Relaxed structures from a DFT study of Mg at the Σ5 (210)[001] symmetric tilt grain boundary in fcc Ir

They can include metastable forms and reference structures, such as a clean host or a free molecule. Learned potentials proposed many of the starting structures, and made any amorphous part.

A bicrystal and its third vector (Ir149Mg), relaxed in r2SCAN:
150
Lattice="9.6125 4.2988 0.0016 0 8.5976 0.0032 0 0.0099 26.6206" pbc="T T T"
Ir 0.001 0.475 1.172
Ir 1.924 4.773 1.171
Ir 5.765 4.773 1.173
Ir 3.845 9.071 1.177
Ir 7.689 9.073 1.173
Ir 0 3.013 1.837
Ir 3.845 3.012 1.838
Ir 1.922 7.311 1.838
Ir 5.767 7.311 1.839
Ir 7.69 11.611 1.838
Ir 0 5.59 2.747
Ir 7.69 5.59 2.749
Ir 5.767 9.89 2.75
Ir 1.923 1.292 2.75
Ir 3.845 5.59 2.755
Ir 1.922 3.855 3.64
Ir 5.768 3.854 3.637
Ir 3.845 8.15 3.643
Ir 7.691 8.152 3.641
Ir 9.611 12.452 3.641
Ir -0.001 2.154 4.449
Ir 3.845 2.15 4.448
Ir 1.921 6.452 4.45
Ir 5.769 6.452 4.451
Ir 7.69 10.751 4.451
Ir -0.001 4.727 5.324
Ir 3.844 4.726 5.332
Ir 7.69 4.727 5.326
Ir 1.921 9.028 5.331
Ir 5.768 9.027 5.328
Ir 1.921 3.014 6.225
Ir 5.77 3.014 6.221
Ir 0 7.312 6.223
Ir 3.845 7.313 6.234
Ir 7.69 7.312 6.224
Ir 0.001 1.309 7.004
Ir 1.921 5.608 7.004
Ir 5.769 5.607 7.005
Ir 3.845 9.909 7.014
Ir 7.689 9.907 7.005
Ir 0 3.89 7.917
Ir 3.846 3.897 7.898
Ir 7.691 3.889 7.915
Ir 1.925 8.186 7.913
Ir 5.766 8.186 7.915
Ir 1.926 2.17 8.782
Ir 0.004 6.464 8.772
Ir 3.845 6.464 8.791
Ir 7.686 6.464 8.774
Ir 5.764 10.768 8.782
Ir 1.926 4.764 9.596
Ir 5.764 4.764 9.598
Ir 9.602 4.758 9.581
Ir 3.845 9.075 9.62
Ir 7.7 9.057 9.581
Ir 3.845 3.045 10.522
Ir 1.923 7.321 10.5
Ir 5.767 7.321 10.502
Ir 9.608 7.315 10.487
Ir 7.694 11.614 10.487
Ir 1.9 1.293 11.341
Ir 5.791 9.89 11.342
Ir 3.845 5.574 11.399
Ir 7.707 5.611 11.387
Ir 9.595 9.911 11.387
Ir 1.885 3.857 12.081
Ir 5.805 3.857 12.078
Ir 3.845 8.135 12.081
Ir 7.693 8.145 12.073
Ir 9.61 12.444 12.073
Ir 0.026 2.099 13.277
Mg 3.845 2.121 13.28
Ir 1.91 6.415 13.279
Ir 5.78 6.416 13.28
Ir 7.666 10.696 13.281
Ir 1.887 3.858 14.48
Ir 5.806 3.857 14.476
Ir 3.847 8.135 14.48
Ir 7.694 8.145 14.487
Ir 9.611 12.445 14.487
Ir 1.901 1.293 15.218
Ir 3.847 5.574 15.16
Ir 7.708 5.612 15.172
Ir 5.792 9.89 15.218
Ir 9.597 9.911 15.171
Ir 3.846 3.045 16.039
Ir 1.924 7.322 16.057
Ir 5.768 7.322 16.059
Ir 9.609 7.316 16.073
Ir 7.695 11.615 16.073
Ir 3.846 9.075 16.947
Ir 1.927 4.764 16.961
Ir 5.765 4.764 16.962
Ir 9.604 4.759 16.979
Ir 7.701 9.058 16.979
Ir 1.927 2.171 17.778
Ir 0.005 6.464 17.784
Ir 3.846 6.464 17.768
Ir 7.687 6.464 17.785
Ir 5.764 10.769 17.777
Ir 0.001 3.89 18.641
Ir 7.692 3.891 18.639
Ir 1.925 8.187 18.644
Ir 5.767 8.186 18.645
Ir 3.847 3.898 18.662
Ir 0.002 1.309 19.553
Ir 1.921 5.608 19.554
Ir 5.769 5.608 19.555
Ir 3.845 9.909 19.553
Ir 7.689 9.907 19.555
Ir 1.922 3.014 20.334
Ir 5.77 3.014 20.331
Ir 0.001 7.312 20.333
Ir 3.846 7.313 20.325
Ir 7.691 7.312 20.334
Ir 0 4.728 21.233
Ir 3.845 4.727 21.228
Ir 7.69 4.728 21.234
Ir 1.922 9.028 21.236
Ir 5.768 9.028 21.232
Ir 0 2.154 22.108
Ir 3.846 2.15 22.112
Ir 1.922 6.452 22.108
Ir 5.769 6.452 22.109
Ir 7.691 10.751 22.11
Ir 1.923 3.854 22.919
Ir 5.768 3.854 22.915
Ir -0.001 8.152 22.916
Ir 3.845 8.15 22.915
Ir 7.691 8.152 22.918
Ir 1.923 1.294 23.809
Ir 0 5.592 23.809
Ir 3.845 5.592 23.804
Ir 7.69 5.592 23.811
Ir 5.767 9.892 23.809
Ir 0 3.017 24.721
Ir 3.845 3.016 24.723
Ir 1.922 7.315 24.72
Ir 5.767 7.314 24.722
Ir 7.69 11.615 24.723
Ir 0.001 0.473 25.386
Ir 1.924 4.771 25.386
Ir 5.765 4.771 25.388
Ir 3.845 9.069 25.39
Ir 7.689 9.071 25.388
Ir 1.923 2.223 26.595
Ir 0.002 6.521 26.593
Ir 3.845 6.528 26.595
Ir 7.688 6.521 26.595
Ir 5.766 10.821 26.595

A bicrystal and its third vector (Ir59Mg), relaxed in r2SCAN:
60
Lattice="5.7675 4.2988 0.0007 -1.9225 4.2988 0.0008 -0.0002 0.0047 26.6749" pbc="T T T"
Ir 0.001 0.472 1.172
Ir 1.927 4.768 1.174
Ir 0 3.011 1.84
Ir 3.849 3.008 1.839
Ir 0.002 5.588 2.752
Ir 3.847 5.584 2.757
Ir 1.923 3.849 3.64
Ir 3.847 8.148 3.639
Ir 0 2.149 4.45
Ir 1.924 6.446 4.453
Ir 0.001 4.723 5.333
Ir 3.846 4.719 5.333
Ir 1.92 3.011 6.223
Ir 3.85 7.308 6.224
Ir 0.003 1.306 7.007
Ir 1.921 5.605 7.011
Ir -0.001 3.883 7.925
Ir 3.846 3.887 7.902
Ir 1.932 2.168 8.775
Ir 3.838 6.454 8.78
Ir -0.009 0.445 9.579
Ir 1.928 4.762 9.622
Ir 0.001 3.013 10.502
Ir 3.841 3.026 10.533
Ir -0.017 5.579 11.319
Ir 3.875 5.574 11.352
Ir 1.89 3.842 12.113
Ir 3.873 8.152 12.102
Ir -0.011 2.104 13.307
Mg 1.937 6.417 13.308
Ir 1.89 3.845 14.502
Ir 3.872 8.154 14.513
Ir -0.017 5.582 15.298
Ir 3.874 5.577 15.264
Ir 0 3.017 16.113
Ir 3.84 3.03 16.083
Ir -0.01 0.449 17.035
Ir 1.927 4.766 16.995
Ir 1.932 2.172 17.839
Ir 3.837 6.458 17.835
Ir -0.002 3.888 18.689
Ir 3.846 3.891 18.713
Ir 0.002 1.31 19.607
Ir 1.92 5.609 19.606
Ir 1.919 3.015 20.391
Ir 3.85 7.312 20.391
Ir 0 4.728 21.285
Ir 3.845 4.724 21.283
Ir -0.001 2.153 22.165
Ir 1.923 6.45 22.165
Ir 1.923 3.853 22.975
Ir 3.846 8.152 22.976
Ir 0.001 5.593 23.865
Ir 3.846 5.59 23.859
Ir -0.001 3.016 24.775
Ir 3.848 3.014 24.776
Ir 0 0.475 25.443
Ir 1.926 4.77 25.444
Ir 1.927 2.211 26.647
Ir 3.845 6.52 26.646

A bicrystal and its third vector (Ir29Mg), relaxed in r2SCAN:
30
Lattice="3.845 0 0 1.9225 4.2988 0.0011 0.0002 0.0069 26.7676" pbc="T T T"
Ir 3.844 0.477 1.172
Ir 3.844 3.012 1.841
Ir 1.921 1.29 2.757
Ir 1.921 3.856 3.635
Ir 3.843 2.152 4.453
Ir 1.921 0.427 5.337
Ir 1.921 3.017 6.213
Ir 3.843 1.314 7.009
Ir 3.844 3.888 7.915
Ir 1.921 2.165 8.769
Ir 3.844 0.451 9.6
Ir 3.844 3.024 10.551
Ir 1.921 1.255 11.288
Ir 1.921 3.865 12.158
Mg 3.846 2.106 13.355
Ir 1.922 3.868 14.551
Ir 1.922 1.258 15.421
Ir 3.844 3.027 16.158
Ir 3.845 0.455 17.109
Ir 1.922 2.17 17.939
Ir 3.845 3.893 18.794
Ir 3.845 1.319 19.7
Ir 1.922 3.022 20.494
Ir 1.922 0.432 21.372
Ir 3.845 2.157 22.256
Ir 1.922 3.861 23.073
Ir 1.922 1.296 23.951
Ir 3.845 3.019 24.869
Ir 3.845 0.479 25.536
Ir 1.922 2.224 26.74
